Relaxed structures from a DFT study of Ge on C's site next to O on C's site in C (Fd-3m)

They can include metastable forms and reference structures, such as a clean host or a free molecule. Learned potentials proposed many of the starting structures, and made any amorphous part.

A periodic cell (C254GeO, charge +1, net moment 1 μB), relaxed in HSE06:
256
Lattice="-7.0913 7.0913 7.0913 7.0913 -7.0913 7.0913 7.0913 7.0913 -7.0913" pbc="T T T"
C 7.814 6.08 -4.321
C 5.304 5.31 -3.541
C 8.844 5.287 -3.519
C 7.045 7.079 -3.504
C 9.75 2.658 -2.657
C 4.424 4.43 -2.656
C 4.434 7.976 -2.663
C 7.972 4.408 -2.637
C 6.171 6.204 -2.63
C 3.539 1.782 -1.77
C 7.092 1.771 -1.77
C 10.638 1.772 -1.772
C 5.317 3.546 -1.772
C 8.862 3.535 -1.762
C 3.544 5.326 -1.773
C 7.085 5.315 -1.763
C 5.304 7.092 -1.759
C 3.548 8.861 -1.78
C 2.647 0.884 -0.878
C 6.208 0.887 -0.888
C 9.751 0.887 -0.885
C 4.434 2.666 -0.883
C 7.979 2.654 -0.88
C 2.662 4.449 -0.888
C 6.203 4.432 -0.881
C 9.75 4.43 -0.885
C 4.426 6.21 -0.879
C 7.976 6.204 -0.882
C 2.661 7.977 -0.889
C 6.203 7.978 -0.882
C 4.437 9.743 -0.891
C 2.662 11.481 -0.924
C 1.783 12.346 -0.059
C 7.093 0.002 0.001
C 5.323 1.776 -0.001
C 8.865 1.771 0.002
C 12.416 1.765 0.006
C 1.819 1.906 -0.029
C 7.093 3.546 0.002
C 3.567 3.578 -0.001
C 1.774 5.332 -0.001
C 5.323 5.328 0.003
C 0.002 7.094 0.002
C 3.544 7.095 0.003
C 1.774 8.86 -0.003
C 3.551 10.62 -0.009
C 9.749 -0.886 0.888
C 4.443 0.89 0.886
C 7.979 0.886 0.886
C 11.523 0.884 0.885
O 0.892 1.255 0.892
C 2.695 2.719 0.895
C 6.21 2.663 0.887
C 9.752 2.659 0.885
C 7.98 4.433 0.886
C 0.888 4.454 0.888
C 4.445 4.451 0.889
C 2.66 6.214 0.888
C 6.208 6.21 0.888
C 0.887 7.977 0.887
C 4.433 7.979 0.887
C 2.661 9.743 0.883
C 0.882 11.5 0.882
C 7.092 -1.773 1.774
Ge 1.759 -0.011 1.76
C 5.324 0.002 1.771
C 8.864 0 1.771
C 12.41 -0.005 1.76
C 3.593 1.825 1.787
C 7.094 1.772 1.77
C 10.638 1.772 1.77
C -0.029 1.906 1.819
C 8.866 3.545 1.77
C 1.782 3.584 1.782
C 5.337 3.565 1.773
C -0.001 5.332 1.775
C 3.551 5.332 1.774
C 7.097 5.323 1.772
C 1.773 7.096 1.773
C 5.32 7.095 1.773
C -0.003 8.86 1.774
C 3.547 8.863 1.773
C 1.77 10.625 1.77
C -0.059 12.346 1.784
C -0.878 0.884 2.647
C 9.747 -2.659 2.66
C 4.436 -0.881 2.654
C 7.978 -0.885 2.657
C 11.521 -0.89 2.658
C 6.209 0.888 2.659
C 9.751 0.884 2.655
C 0.894 2.719 2.696
C 4.465 2.694 2.662
C 7.98 2.654 2.652
C -0.889 4.449 2.663
C 6.215 4.439 2.655
C 2.667 4.454 2.668
C 0.888 6.214 2.66
C 4.434 6.211 2.659
C -0.89 7.977 2.661
C 2.658 7.979 2.659
C 0.883 9.743 2.662
C -0.924 11.481 2.662
C 2.653 11.515 2.653
C 2.775 1.03 2.776
C 7.091 -3.546 3.547
C 5.318 -1.772 3.544
C 8.863 -1.768 3.542
C 7.093 0 3.544
C 10.638 0 3.541
C -1.77 1.782 3.54
C 5.331 1.778 3.549
C 8.866 1.766 3.537
C 7.095 3.538 3.534
C 10.637 3.544 3.54
C -1.773 5.326 3.544
C 5.319 5.32 3.541
C 8.863 5.315 3.541
C 0.003 7.095 3.544
C 3.542 7.094 3.543
C 7.09 7.09 3.544
C -1.78 8.861 3.549
C 1.773 8.863 3.547
C 3.545 10.636 3.545
C 3.578 0.021 3.579
C 1.787 1.825 3.594
C -0.002 3.578 3.567
C 3.553 3.563 3.553
C 1.774 5.332 3.551
C -0.01 10.62 3.551
C 6.205 -4.434 4.437
C 9.746 -4.428 4.43
C 4.43 -2.658 4.43
C 7.976 -2.649 4.426
C 2.654 -0.881 4.436
C 6.206 -0.883 4.431
C 9.75 -0.883 4.429
C 0.886 0.89 4.444
C 7.979 0.885 4.428
C 9.752 2.646 4.419
C -0.884 2.666 4.435
C 6.21 2.657 4.431
C -2.656 4.43 4.424
C 4.435 4.439 4.435
C 7.979 4.411 4.412
C 0.889 4.451 4.446
C -0.879 6.21 4.426
C 2.658 6.211 4.434
C 6.202 6.198 4.421
C -2.664 7.976 4.434
C 0.887 7.979 4.434
C 4.424 7.977 4.425
C -0.891 9.743 4.437
C 4.456 0.89 4.456
C 2.662 2.694 4.466
C 5.319 -3.545 5.319
C 8.866 -3.523 5.305
C 3.544 -1.772 5.318
C 7.091 -1.766 5.316
C 1.771 0.002 5.324
C 5.329 0.003 5.33
C 8.865 0.002 5.315
C -0.002 1.776 5.324
C 3.549 1.778 5.331
C 7.093 1.768 5.317
C -1.772 3.546 5.318
C 5.316 3.538 5.316
C 8.866 3.52 5.295
C 1.773 3.565 5.338
C -3.541 5.31 5.304
C 0.002 5.328 5.323
C 3.54 5.32 5.32
C 7.086 5.281 5.285
C -1.759 7.092 5.304
C 1.773 7.095 5.321
C 5.299 7.086 5.3
C 4.436 -4.434 6.206
C 7.979 -4.392 6.186
C 6.201 -2.648 6.202
C 4.431 -0.883 6.206
C 7.978 -0.88 6.203
C 2.658 0.888 6.21
C 6.21 0.885 6.21
C 7.979 2.649 6.199
C 0.886 2.663 6.211
C 4.43 2.657 6.211
C -0.881 4.432 6.203
C 2.655 4.439 6.215
C 6.197 4.413 6.198
C -2.63 6.204 6.172
C 0.887 6.21 6.209
C 4.421 6.198 6.202
C 7.969 6.155 6.171
C 6.197 7.951 6.197
C 6.939 6.887 6.939
C -3.504 7.079 7.046
C 3.547 -3.546 7.092
C 7.09 -3.519 7.09
C 1.773 -1.773 7.092
C 5.315 -1.766 7.091
C 0.001 0.002 7.094
C 3.543 0 7.093
C -1.77 1.771 7.092
C 1.769 1.772 7.095
C 5.317 1.768 7.094
C 0.001 3.546 7.094
C 3.534 3.538 7.095
C 7.086 3.53 7.087
C -1.763 5.315 7.085
C 1.772 5.323 7.097
C 5.285 5.281 7.086
C 3.543 7.09 7.09
C -4.322 6.08 7.814
C 6.186 -4.392 7.979
C 4.425 -2.649 7.977
C 2.657 -0.885 7.978
C 6.203 -0.88 7.978
C 0.886 0.886 7.98
C 4.428 0.885 7.979
C 6.198 2.649 7.979
C -0.881 2.654 7.979
C 2.652 2.654 7.98
C -2.638 4.408 7.972
C 0.886 4.433 7.98
C 4.411 4.411 7.979
C -0.883 6.204 7.976
C 6.171 6.155 7.97
C -3.52 5.287 8.844
C 5.305 -3.523 8.866
C 3.542 -1.768 8.864
C 1.771 0 8.865
C 5.315 0.002 8.865
C 0.002 1.771 8.865
C 3.537 1.766 8.866
C -1.762 3.535 8.863
C 1.77 3.545 8.866
C 5.295 3.52 8.867
C 3.541 5.315 8.863
C 4.43 -4.428 9.746
C 2.66 -2.659 9.747
C 0.888 -0.886 9.749
C 4.429 -0.883 9.751
C -0.886 0.887 9.751
C 2.654 0.884 9.752
C 4.418 2.646 9.752
C -2.657 2.658 9.75
C 0.885 2.659 9.752
C -0.886 4.43 9.75
C 3.541 0 10.638
C -1.773 1.772 10.638
C 1.77 1.772 10.638
C 3.54 3.544 10.637
C 2.658 -0.89 11.522
C 0.884 0.884 11.524
C 1.76 -0.005 12.41
C 0.005 1.765 12.416

A periodic cell (C254GeO), relaxed in HSE06:
256
Lattice="-7.0913 7.0913 7.0913 7.0913 -7.0913 7.0913 7.0913 7.0913 -7.0913" pbc="T T T"
C 4.435 6.199 -4.436
C 7.82 6.066 -4.323
C 5.305 5.305 -3.542
C 8.84 5.286 -3.529
C 7.052 7.074 -3.515
C 9.755 2.655 -2.654
C 4.424 4.43 -2.656
C 4.439 7.977 -2.669
C 7.973 4.404 -2.64
C 6.174 6.204 -2.637
C 3.532 1.784 -1.763
C 7.091 1.769 -1.766
C 10.647 1.771 -1.766
C 5.318 3.546 -1.772
C 8.863 3.533 -1.762
C 3.546 5.332 -1.776
C 7.086 5.314 -1.767
C 5.308 7.093 -1.763
C 3.552 8.859 -1.783
C 2.632 0.888 -0.865
C 6.206 0.886 -0.885
C 9.757 0.887 -0.881
C 4.434 2.67 -0.882
C 7.979 2.653 -0.879
C 6.205 4.434 -0.882
C 9.75 4.43 -0.888
C 2.667 4.461 -0.892
C 4.43 6.214 -0.881
C 7.976 6.204 -0.887
C 2.663 7.977 -0.892
C 4.44 9.739 -0.891
C 2.668 11.464 -0.927
C 1.798 12.319 -0.07
C 7.092 0.002 0.003
C 5.319 1.776 -0.001
C 8.867 1.77 0.003
C 1.822 1.976 -0.028
C 7.093 3.545 0.001
C 3.581 3.6 -0.002
C 1.776 5.341 -0.002
C 5.329 5.334 0.002
C 3.547 7.097 0.002
C 1.775 8.857 -0.004
C 3.555 10.612 -0.01
C 9.752 -0.887 0.887
C 4.432 0.889 0.883
C 7.979 0.886 0.886
C 11.534 0.881 0.887
O 0.939 1.494 0.939
C 6.207 2.663 0.886
C 9.754 2.658 0.885
C 2.717 2.758 0.885
C 7.979 4.432 0.886
C 0.889 4.469 0.889
C 4.454 4.463 0.888
C 2.663 6.219 0.889
C 6.213 6.213 0.888
C 0.886 7.977 0.887
C 4.437 7.979 0.889
C 2.664 9.737 0.885
C 0.883 11.484 0.883
Ge 1.567 -0.018 1.568
C 7.09 -1.773 1.773
C 5.315 0.001 1.768
C 8.865 0 1.769
C 12.421 -0.017 1.754
C 3.568 1.816 1.775
C 7.092 1.77 1.767
C 10.642 1.771 1.769
C -0.029 1.976 1.822
C 8.866 3.544 1.769
C 1.788 3.608 1.788
C 5.332 3.563 1.772
C -0.002 5.341 1.776
C 3.556 5.34 1.777
C 7.096 5.322 1.773
C 1.776 7.098 1.776
C 5.325 7.096 1.777
C -0.004 8.857 1.775
C 3.551 8.86 1.776
C 1.771 10.617 1.771
C -0.07 12.319 1.798
C 4.421 -0.884 2.645
C -0.865 0.888 2.633
C 7.978 2.651 2.649
C 9.747 -2.659 2.658
C 7.977 -0.883 2.653
C 6.202 0.887 2.654
C 9.754 0.883 2.651
C 2.701 0.986 2.702
C 4.45 2.685 2.656
C 0.885 2.758 2.717
C 6.213 4.436 2.657
C -0.892 4.461 2.667
C 2.67 4.467 2.671
C 0.889 6.219 2.663
C 4.44 6.214 2.664
C -0.892 7.977 2.663
C 2.665 7.979 2.666
C 0.884 9.737 2.664
C -0.927 11.464 2.668
C 2.651 11.513 2.652
C 7.092 -3.545 3.55
C 5.311 -1.77 3.54
C 8.863 -1.763 3.537
C 3.54 0.018 3.54
C 7.088 0.001 3.539
C 10.641 0 3.537
C -1.763 1.784 3.532
C 5.319 1.775 3.541
C 8.866 1.763 3.533
C 7.094 3.532 3.531
C 10.637 3.543 3.539
C 3.549 3.562 3.55
C -1.776 5.332 3.547
C 5.323 5.321 3.547
C 8.861 5.311 3.543
C 0.002 7.097 3.547
C 3.545 10.634 3.545
C 1.774 1.816 3.568
C -0.002 3.6 3.581
C 1.777 5.34 3.557
C 3.555 7.096 3.555
C 7.092 7.088 3.552
C -1.784 8.859 3.552
C 1.776 8.86 3.551
C -0.011 10.612 3.556
C 6.211 -4.436 4.447
C 9.744 -4.424 4.431
C 4.429 -2.658 4.429
C 7.977 -2.638 4.419
C 2.645 -0.884 4.421
C 6.199 -0.88 4.424
C 9.752 -0.88 4.425
C 0.883 0.889 4.433
C 4.432 0.888 4.433
C 7.977 0.884 4.424
C 9.752 2.642 4.415
C -0.882 2.67 4.434
C 6.204 2.652 4.425
C -2.657 4.43 4.424
C 4.435 4.436 4.435
C 7.977 4.401 4.409
C -4.436 6.199 4.435
C -0.882 6.214 4.43
C 2.664 6.214 4.44
C 6.211 6.194 4.434
C -2.669 7.977 4.439
C 0.889 7.979 4.437
C 4.445 7.974 4.445
C -0.891 9.739 4.44
C 2.656 2.685 4.45
C 0.888 4.463 4.454
C 7.11 -5.326 5.344
C 5.321 -3.543 5.321
C 8.867 -3.505 5.296
C 3.539 -1.77 5.311
C 7.088 -1.758 5.31
C 1.768 0.001 5.315
C 5.315 0.004 5.316
C 8.865 0.004 5.312
C -0.001 1.776 5.319
C 3.54 1.775 5.319
C 7.089 1.765 5.312
C -1.772 3.546 5.318
C 5.314 3.532 5.314
C 8.868 3.511 5.291
C 1.772 3.563 5.332
C -3.542 5.305 5.305
C 0.002 5.334 5.329
C 3.546 5.321 5.323
C 7.093 5.269 5.287
C -1.764 7.093 5.308
C 1.777 7.096 5.325
C 5.337 7.083 5.337
C 4.446 -4.436 6.211
C 7.985 -4.359 6.172
C 6.199 -2.636 6.199
C 4.424 -0.88 6.199
C 7.977 -0.875 6.2
C -0.885 0.886 6.206
C 2.653 0.887 6.203
C 6.202 0.884 6.202
C 7.977 2.642 6.196
C 0.886 2.663 6.207
C 4.425 2.652 6.204
C -0.883 4.434 6.205
C 2.657 4.436 6.213
C 6.196 4.404 6.197
C 7.966 6.117 6.172
C -2.637 6.204 6.174
C 0.888 6.213 6.213
C 4.434 6.194 6.211
C 6.258 -6.247 6.258
C 5.344 -5.326 7.11
C 3.55 -3.545 7.092
C 7.086 -3.498 7.086
C 1.772 -1.773 7.09
C 5.31 -1.758 7.088
C 0.003 0.002 7.092
C 3.538 0.001 7.089
C 7.089 0.005 7.09
C -1.767 1.769 7.091
C 1.767 1.77 7.092
C 5.312 1.765 7.09
C 0.001 3.545 7.093
C 3.531 3.532 7.094
C 7.085 3.522 7.085
C -1.767 5.314 7.087
C 1.773 5.322 7.097
C 5.286 5.269 7.093
C 7.08 6.877 7.08
C -3.515 7.074 7.052
C 3.552 7.088 7.093
C -4.324 6.066 7.82
C 6.172 -4.359 7.986
C 4.419 -2.638 7.977
C 2.653 -0.883 7.977
C 6.199 -0.875 7.977
C 0.885 0.886 7.979
C 4.424 0.884 7.977
C 6.196 2.642 7.978
C -0.88 2.653 7.98
C 2.648 2.651 7.979
C -2.64 4.404 7.974
C 0.885 4.432 7.98
C 4.409 4.401 7.977
C 6.172 6.117 7.966
C -0.887 6.204 7.976
C -3.529 5.286 8.84
C 5.295 -3.505 8.867
C 3.536 -1.763 8.863
C 1.768 0 8.866
C 5.312 0.004 8.865
C 0.003 1.77 8.867
C 3.533 1.763 8.867
C -1.762 3.533 8.863
C 1.769 3.544 8.866
C 5.291 3.511 8.868
C 3.542 5.311 8.862
C 4.431 -4.424 9.744
C 2.658 -2.659 9.747
C 0.887 -0.887 9.752
C 4.425 -0.88 9.753
C -0.882 0.887 9.757
C 2.651 0.883 9.754
C 4.415 2.642 9.753
C -2.654 2.655 9.755
C 0.885 2.658 9.755
C -0.888 4.43 9.751
C 3.537 0 10.642
C -1.766 1.771 10.647
C 1.769 1.771 10.643
C 3.539 3.543 10.637
C 0.887 0.881 11.534
C 1.754 -0.017 12.421

A periodic cell (C254GeO, charge -1, net moment 1 μB), relaxed in HSE06:
256
Lattice="-7.0913 7.0913 7.0913 7.0913 -7.0913 7.0913 7.0913 7.0913 -7.0913" pbc="T T T"
C 7.088 5.321 -5.32
C 6.203 4.433 -4.433
C 4.436 6.209 -4.434
C 7.964 6.216 -4.43
C 3.552 3.546 -3.547
C 5.319 5.32 -3.548
C 8.837 5.341 -3.544
C 3.555 7.1 -3.547
C 3.546 10.635 -3.542
C 2.668 2.659 -2.657
C 4.434 4.428 -2.664
C 7.962 4.435 -2.654
C 2.674 6.214 -2.665
C 6.202 6.208 -2.66
C 4.435 7.981 -2.66
C 2.658 9.752 -2.658
C 9.71 2.677 -2.616
C 3.548 1.768 -1.769
C 7.082 1.77 -1.768
C 5.317 3.539 -1.776
C 1.792 3.552 -1.766
C 3.551 5.313 -1.781
C 7.084 5.318 -1.774
C 5.318 7.092 -1.775
C 3.544 8.862 -1.774
C 10.599 1.771 -1.748
C 8.826 3.545 -1.74
C 2.66 0.882 -0.882
C 6.201 0.883 -0.883
C 9.727 0.892 -0.867
C 0.905 2.662 -0.871
C 4.432 2.654 -0.885
C 7.955 2.659 -0.867
C 2.667 4.428 -0.886
C 6.199 4.424 -0.892
C 0.886 6.209 -0.886
C 4.429 6.19 -0.903
C 2.645 7.968 -0.907
C 4.434 9.744 -0.88
C 2.665 11.513 -0.87
C 7.09 0 0.003
C 10.634 0.004 0.002
C 1.781 1.773 0.008
C 5.316 1.769 0.004
C 8.849 1.774 0.014
C 3.548 3.541 0.002
C 7.079 3.543 0.008
C 0.003 3.55 0.01
C 1.768 5.307 -0.005
C 5.317 5.302 -0.016
C 3.533 7.061 -0.032
C 1.716 8.848 -0.049
C 3.55 10.603 0.025
C 1.775 12.403 0.007
C 4.408 7.934 0.843
C 2.577 9.696 0.815
C 6.214 -0.885 0.893
C 9.757 -0.88 0.886
C 0.888 0.885 0.885
C 4.432 0.881 0.89
C 7.974 0.89 0.894
C 11.523 0.89 0.885
C -0.887 2.659 0.888
C 2.663 2.655 0.891
C 6.198 2.658 0.892
C 9.747 2.661 0.891
C 0.882 4.426 0.891
C 4.431 4.425 0.884
C 7.975 4.43 0.889
C -0.898 6.207 0.897
C 2.641 6.181 0.876
C 6.203 6.179 0.857
C 0.852 7.96 0.873
C 0.885 11.519 0.89
C 3.34 8.691 1.635
C 5.323 7.055 1.724
C 3.56 -1.798 1.799
C 10.644 -1.769 1.771
C 7.14 -1.732 1.779
C 1.773 -0.005 1.774
C 5.321 -0.002 1.776
C 8.879 0.016 1.775
C 12.411 0.004 1.77
C 0 1.771 1.773
C 3.546 1.77 1.774
C 7.088 1.774 1.777
C 10.639 1.778 1.774
C 1.772 3.541 1.774
C 5.315 3.543 1.774
C 8.863 3.546 1.775
C -0.022 5.301 1.778
C 3.539 5.31 1.767
C 7.092 5.313 1.768
C 1.704 7.028 1.761
C -1.778 7.094 1.781
C -0.013 8.859 1.77
C -1.774 10.638 1.772
C 1.766 10.617 1.776
O 3.837 9.55 2.468
C 2.556 7.878 2.621
C 9.764 -2.653 2.658
C 2.641 -2.641 2.694
C 6.288 -2.609 2.656
C 4.44 -0.89 2.667
C 8.008 -0.858 2.658
C -0.89 0.89 2.659
C 2.66 0.884 2.659
C 6.204 0.888 2.66
C 9.759 0.897 2.659
C -2.661 2.659 2.661
C 0.885 2.656 2.66
C 4.43 2.658 2.657
C 7.977 2.661 2.66
C -0.898 4.421 2.662
C 2.654 4.425 2.658
C 6.203 4.432 2.657
C -2.662 6.203 2.665
C 0.847 6.17 2.657
C 4.426 6.197 2.651
C -0.895 7.975 2.663
C 0.875 9.743 2.658
C -2.657 9.751 2.661
C 5.338 -1.761 3.549
C 8.895 -1.748 3.546
C -0.007 0.007 3.544
C 3.547 0.001 3.547
C 7.098 0.009 3.544
C -1.774 1.775 3.546
C 1.773 1.771 3.544
C 5.316 1.774 3.541
C 8.866 1.777 3.545
C -0.006 3.538 3.547
C 3.546 3.544 3.541
C 7.09 3.548 3.544
C 1.752 5.3 3.545
C 5.315 5.32 3.539
C -0.014 7.082 3.548
C 3.499 7.061 3.538
C -1.776 8.861 3.549
C 1.753 8.853 3.537
C -0.007 10.635 3.546
C 7.169 -3.474 3.573
C -1.778 5.313 3.551
C -3.545 7.088 3.551
C 3.385 -3.36 3.761
C 8.03 -2.62 4.44
C 2.655 -0.873 4.438
C 6.212 -0.876 4.435
C 0.885 0.889 4.431
C 4.434 0.889 4.428
C 7.975 0.891 4.426
C -0.888 2.657 4.434
C 2.664 2.659 4.425
C 6.197 2.661 4.423
C -2.661 4.428 4.439
C 0.879 4.422 4.431
C 4.43 4.434 4.428
C 7.977 4.435 4.432
C -4.433 6.202 4.437
C -0.893 6.199 4.437
C 2.634 6.183 4.426
C 6.196 6.218 4.418
C -2.66 7.973 4.438
C 0.874 7.974 4.434
C -0.891 9.747 4.432
C 6.319 -4.268 4.535
C 4.436 -2.615 4.474
C 4.326 7.935 4.474
C 7.107 -5.29 5.328
C 7.102 -1.757 5.326
C 1.774 0.006 5.317
C 5.317 0.008 5.32
C 8.862 -0.001 5.307
C 0.004 1.774 5.316
C 3.552 1.775 5.311
C 7.076 1.776 5.304
C -1.773 3.542 5.324
C 1.782 3.543 5.308
C 5.317 3.549 5.314
C 8.861 3.544 5.32
C -3.546 5.311 5.33
C -0.004 5.314 5.321
C 3.541 5.316 5.314
C 7.087 5.327 5.313
C -1.776 7.084 5.326
C 1.762 7.089 5.32
C 5.294 7.098 5.31
C 5.339 -3.487 5.369
C 3.547 -1.734 5.352
C 6.197 -6.191 6.192
C 4.432 -4.424 6.211
C 2.653 -2.652 6.219
C 6.208 -2.623 6.24
C 0.888 -0.887 6.2
C 4.432 -0.863 6.225
C -0.884 0.888 6.206
C 2.672 0.892 6.197
C 6.196 0.889 6.2
C 0.909 2.661 6.187
C 4.434 2.662 6.201
C 7.949 2.655 6.181
C -0.881 4.426 6.208
C 2.664 4.432 6.2
C 6.201 4.437 6.201
C -2.657 6.194 6.217
C 0.883 6.204 6.206
C 4.43 6.203 6.206
C 5.317 -5.313 7.09
C 3.543 -3.541 7.097
C 1.771 -1.77 7.097
C 5.316 -1.754 7.112
C 0.008 -0.004 7.08
C 3.55 0.012 7.1
C 7.073 -0.004 7.087
C -1.771 1.777 7.098
C 1.799 1.773 7.071
C 5.315 1.776 7.09
C 0.035 3.543 7.066
C 3.551 3.548 7.088
C 7.084 3.547 7.086
C -1.771 5.302 7.109
C 1.782 5.322 7.088
C 5.316 5.32 7.09
C -3.545 7.081 7.098
C 0.932 0.883 7.945
C 4.43 -2.657 7.985
C 2.666 -0.886 7.981
C 4.432 0.893 7.984
C -0.823 2.674 7.961
C 2.67 2.662 7.973
C 6.199 2.66 7.975
C -2.619 4.383 8.036
C 0.907 4.442 7.973
C 4.435 4.434 7.976
C -4.424 6.189 7.989
C 6.203 6.208 7.973
C 0.068 1.753 8.805
C 5.313 -3.55 8.868
C 3.546 -1.775 8.869
C 1.788 -0.004 8.859
C 3.55 1.776 8.866
C -1.567 3.597 8.864
C 1.789 3.552 8.861
C -0.789 0.804 9.607
C 0.901 -0.897 9.748
C 2.661 -2.662 9.754
C 2.666 0.885 9.752
C 0.912 2.665 9.75
Ge -1.845 2.037 10.414
C 1.778 -1.778 10.637
C 0.011 -0.005 10.611
C 1.783 1.776 10.636
C 0.884 0.898 11.514
C 1.769 0.002 12.408
C 0.885 -0.885 13.295
C -0.003 0.005 14.175
